Relaxed structures: Fr2KI3

The K and Fr atoms of Fr2KI3 were arranged in different patterns on the sites that they share. All patterns used one cell of 12 atoms with 6 of these sites, and the atoms and the lattice relaxed.

Fr2KI3 (P-3m1), P-3m1 order with 33% unlike pairs, relaxed in HSE06 (VASP):
{"group": "P-3m1", "cell": {"a": 5.406, "c": 13.454}, "sites": [["Fr", "2d", "1/3", "2/3", 0.679], ["I", "1b", 0, 0, 0.5], ["I", "2d", "1/3", "2/3", 0.1421], ["K", "1a", 0, 0, 0]]}

Fr2KI3 (P-3m1), P-3m1 order with 33% unlike pairs, relaxed in PBEsol (VASP):
{"group": "P-3m1", "cell": {"a": 5.297, "c": 13.13}, "sites": [["Fr", "2d", "1/3", "2/3", 0.6792], ["I", "1b", 0, 0, 0.5], ["I", "2d", "1/3", "2/3", 0.1413], ["K", "1a", 0, 0, 0]]}

Fr2KI3 (P-3m1), P-3m1 order with 33% unlike pairs, relaxed in r2SCAN (VASP):
{"group": "P-3m1", "cell": {"a": 5.37, "c": 13.445}, "sites": [["Fr", "2d", "1/3", "2/3", 0.3201], ["I", "1b", 0, 0, 0.5], ["I", "2d", "1/3", "2/3", 0.8602], ["K", "1a", 0, 0, 0]]}

Fr2KI3 (P-3m1), P3m1 order with 33% unlike pairs, relaxed in PBEsol (VASP):
{"group": "P-3m1", "cell": {"a": 5.295, "c": 26.276}, "sites": [["Fr", "1a", 0, 0, 0], ["Fr", "1b", 0, 0, 0.5], ["Fr", "2d", "1/3", "2/3", 0.1792], ["I", "2c", 0, 0, 0.2689], ["I", "2d", "1/3", "2/3", 0.4103], ["I", "2d", "1/3", "2/3", 0.9104], ["K", "2d", "1/3", "2/3", 0.6604]]}

Fr2KI3 (P-3m1), P3m1 order with 33% unlike pairs, relaxed in r2SCAN (VASP):
{"group": "P-3m1", "cell": {"a": 5.364, "c": 26.936}, "sites": [["Fr", "1a", 0, 0, 0], ["Fr", "1b", 0, 0, 0.5], ["Fr", "2d", "1/3", "2/3", 0.18], ["I", "2c", 0, 0, 0.2701], ["I", "2d", "1/3", "2/3", 0.4099], ["I", "2d", "1/3", "2/3", 0.91], ["K", "2d", "1/3", "2/3", 0.66]]}

Fr2KI3 (P-3m1), P-3m1 order with 17% unlike pairs, relaxed in HSE06 (VASP):
{"group": "P-3m1", "cell": {"a": 5.413, "c": 26.824}, "sites": [["Fr", "2c", 0, 0, 0.2315], ["Fr", "2d", "1/3", "2/3", 0.4104], ["I", "1a", 0, 0, 0], ["I", "1b", 0, 0, 0.5], ["I", "2d", "1/3", "2/3", 0.142], ["I", "2d", "1/3", "2/3", 0.6791], ["K", "2d", "1/3", "2/3", 0.929]]}

Fr2KI3 (P-3m1), P-3m1 order with 17% unlike pairs, relaxed in PBEsol (VASP):
{"group": "P-3m1", "cell": {"a": 5.299, "c": 26.239}, "sites": [["Fr", "2c", 0, 0, 0.2309], ["Fr", "2d", "1/3", "2/3", 0.4103], ["I", "1a", 0, 0, 0], ["I", "1b", 0, 0, 0.5], ["I", "2d", "1/3", "2/3", 0.1412], ["I", "2d", "1/3", "2/3", 0.6794], ["K", "2d", "1/3", "2/3", 0.9294]]}

Fr2KI3 (P-3m1), P-3m1 order with 17% unlike pairs, relaxed in r2SCAN (VASP):
{"group": "P-3m1", "cell": {"a": 5.373, "c": 26.872}, "sites": [["Fr", "2c", 0, 0, 0.2299], ["Fr", "2d", "1/3", "2/3", 0.4099], ["I", "1a", 0, 0, 0], ["I", "1b", 0, 0, 0.5], ["I", "2d", "1/3", "2/3", 0.1398], ["I", "2d", "1/3", "2/3", 0.6802], ["K", "2d", "1/3", "2/3", 0.9301]]}

Fr2KI3 (P-3m1), P3m1 order with 17% unlike pairs, relaxed in HSE06 (VASP):
{"group": "P-3m1", "cell": {"a": 5.414, "c": 26.797}, "sites": [["Fr", "2c", 0, 0, 0.2317], ["Fr", "2d", "1/3", "2/3", 0.4107], ["I", "1a", 0, 0, 0], ["I", "1b", 0, 0, 0.5], ["I", "2d", "1/3", "2/3", 0.142], ["I", "2d", "1/3", "2/3", 0.6788], ["K", "2d", "1/3", "2/3", 0.929]]}

Fr2KI3 (P-3m1), P3m1 order with 17% unlike pairs, relaxed in PBEsol (VASP):
{"group": "P-3m1", "cell": {"a": 5.305, "c": 26.19}, "sites": [["Fr", "2c", 0, 0, 0.2308], ["Fr", "2d", "1/3", "2/3", 0.4102], ["I", "1a", 0, 0, 0], ["I", "1b", 0, 0, 0.5], ["I", "2d", "1/3", "2/3", 0.141], ["I", "2d", "1/3", "2/3", 0.6795], ["K", "2d", "1/3", "2/3", 0.9295]]}

Fr2KI3 (P-3m1), P3m1 order with 17% unlike pairs, relaxed in r2SCAN (VASP):
{"group": "P-3m1", "cell": {"a": 5.377, "c": 26.828}, "sites": [["Fr", "2c", 0, 0, 0.2299], ["Fr", "2d", "1/3", "2/3", 0.4099], ["I", "1a", 0, 0, 0], ["I", "1b", 0, 0, 0.5], ["I", "2d", "1/3", "2/3", 0.1397], ["I", "2d", "1/3", "2/3", 0.6801], ["K", "2d", "1/3", "2/3", 0.9301]]}
